Relaxed structures from a DFT study of the etch step (*N)2(*NH)SiCl + HF(g) + H2O(g) → (*N)2(*NH)SiF + HCl(g) + H2O(g) (HF replacing Cl, with H2O as the proton's relay) on β-Si3N4(0001) with 6.0 NH2 and 6.0 NH per nm²

They can include metastable forms, forms that only their symmetry keeps from distorting, and reference structures, such as a clean host or a free molecule. Many lattices were held, and may come from another functional. Learned potentials proposed many of the starting structures, and made any amorphous part.

A slab (1 Cl, 1 F, 46 H, 68 N, 1 O and 45 Si atoms), relaxed in r2SCAN+rVV10 with the first 60 atoms held:
162
Lattice="13.1581 0 0 -6.5791 11.3953 0 0 0 25" pbc="T T F"
H 10.907 0.976 6
H 6.859 1.361 6
H 1.971 1.461 6
H 4.328 4.775 6
H 0.28 5.159 6
H 8.55 5.26 6
H -2.251 8.573 6
H 6.859 8.958 6
H 1.971 9.058 6
H 4.546 1.866 6.36
H -0.657 2.727 6.36
H 9.269 3.005 6.359
H -2.033 5.664 6.36
H 5.922 6.525 6.36
H 2.689 6.803 6.359
H 4.546 9.463 6.36
H -0.657 10.323 6.36
H -3.89 10.602 6.359
N 8.772 0 7.197
Si 10.487 0.212 7.197
Si 7.731 1.379 7.197
Si 1.52 2.207 7.197
N -0.203 2.392 7.197
N 4.609 2.426 7.197
N 8.752 2.779 7.197
N 2.193 3.798 7.197
Si 3.908 4.011 7.197
Si 1.152 5.177 7.197
Si 8.099 6.006 7.197
N -1.97 6.225 7.197
N 6.376 6.191 7.197
N 2.173 6.577 7.197
N -4.386 7.597 7.197
Si -2.672 7.809 7.197
Si 7.731 8.975 7.197
Si 1.52 9.804 7.197
N -0.203 9.989 7.197
N 4.609 10.023 7.197
N -4.406 10.375 7.197
N 4.386 0 8.649
N 10.985 1.02 8.649
N 1.97 1.372 8.649
N 6.783 1.406 8.649
Si 5.059 1.591 8.649
Si -1.152 2.42 8.649
Si 9.251 3.586 8.649
N -2.193 3.799 8.649
N 4.406 4.818 8.649
N 0.203 5.205 8.649
N 8.549 5.171 8.649
Si -1.52 5.389 8.649
Si 5.427 6.218 8.649
Si 2.672 7.384 8.649
N 4.386 7.597 8.649
N -2.173 8.617 8.649
N 1.97 8.969 8.649
N 6.782 9.003 8.649
Si 5.059 9.188 8.649
Si -1.152 10.017 8.649
Si -3.908 11.183 8.649
N 8.773 0.001 10.126
Si 10.494 0.199 10.105
Si 7.741 1.389 10.101
Si 1.504 2.211 10.094
N -0.221 2.386 10.101
N 4.615 2.412 10.097
N 8.76 2.793 10.097
N 2.19 3.799 10.129
Si 3.912 4 10.1
Si 1.157 5.194 10.102
Si 8.086 6.009 10.101
N -1.962 6.21 10.094
N 6.361 6.188 10.092
N 2.179 6.592 10.095
N -4.384 7.598 10.125
Si -2.664 7.797 10.102
Si 7.738 8.985 10.101
Si 1.506 9.807 10.101
N -0.22 9.99 10.094
N 4.619 10.01 10.09
N -4.403 10.394 10.094
N 6.795 9.005 11.549
Si 5.078 9.18 11.548
N 4.389 0 11.65
N 10.988 0.993 11.565
N 1.962 1.38 11.56
N 6.801 1.417 11.557
Si 5.082 1.584 11.553
Si -1.177 2.398 11.558
Si 9.243 3.611 11.554
N 4.407 4.803 11.551
N 0.214 5.223 11.557
N 8.53 5.182 11.556
Si -1.507 5.388 11.557
Si 5.415 6.208 11.55
Si 2.668 7.409 11.553
N 4.385 7.595 11.635
N -2.167 8.598 11.556
N 1.951 8.978 11.554
Si -1.161 10.001 11.558
Si -3.907 11.188 11.557
N -2.193 3.798 11.65
N -0.162 2.431 12.948
N 4.569 2.463 12.928
N 8.744 2.736 12.934
N 6.411 6.211 12.935
N -2.02 6.251 12.94
N 2.171 6.54 12.938
N -0.154 10.009 12.937
N 4.569 10.04 12.921
N -4.416 10.318 12.921
Si 10.48 0.206 13.045
Si 7.73 1.363 13.021
Si 1.523 2.266 12.96
Si 3.908 4.036 13.019
Si 1.142 5.187 13.019
Si 8.105 6.011 13.026
Si -2.689 7.827 13.022
Si 7.715 8.961 13.019
Si 1.542 9.806 13.024
N 8.77 0.003 13.173
N 2.198 3.818 13.151
N 8.767 7.598 13.177
H -0.489 3.139 13.611
H -2.438 5.612 13.619
H 2.915 6.517 13.636
H 6.07 6.885 13.623
H 4.218 9.41 13.64
H -0.515 10.654 13.639
H 4.373 1.847 13.709
H 9.418 2.854 13.684
H -3.73 10.352 13.673
N 6.744 1.317 14.443
N 4.328 4.911 14.441
N 0.157 5.079 14.427
N 8.645 5.2 14.433
N -2.24 8.718 14.43
N 6.715 8.889 14.425
N 2.102 8.989 14.432
N 11.015 0.888 14.522
H 11.968 1.229 14.511
H 5.302 5.133 14.597
H -0.559 5.778 14.568
H 1.767 8.059 14.635
H -1.255 8.887 14.584
H 6.097 9.672 14.595
H 6.195 2.139 14.659
H 8.362 4.263 14.667
Cl 2.015 1.317 14.806
H 10.438 1.544 15.03
H 7.236 0.993 15.266
H 3.872 4.593 15.286
H 0.639 4.862 15.289
H 8.874 5.743 15.251
H -2.701 8.423 15.281
H 7.218 8.639 15.267
H 2.193 9.557 15.263
F 10.721 3.579 15.877
H 0.475 2.422 16.001
H -1.546 3.311 16.121
O -0.157 2.777 16.654
H -0.309 2.046 17.262
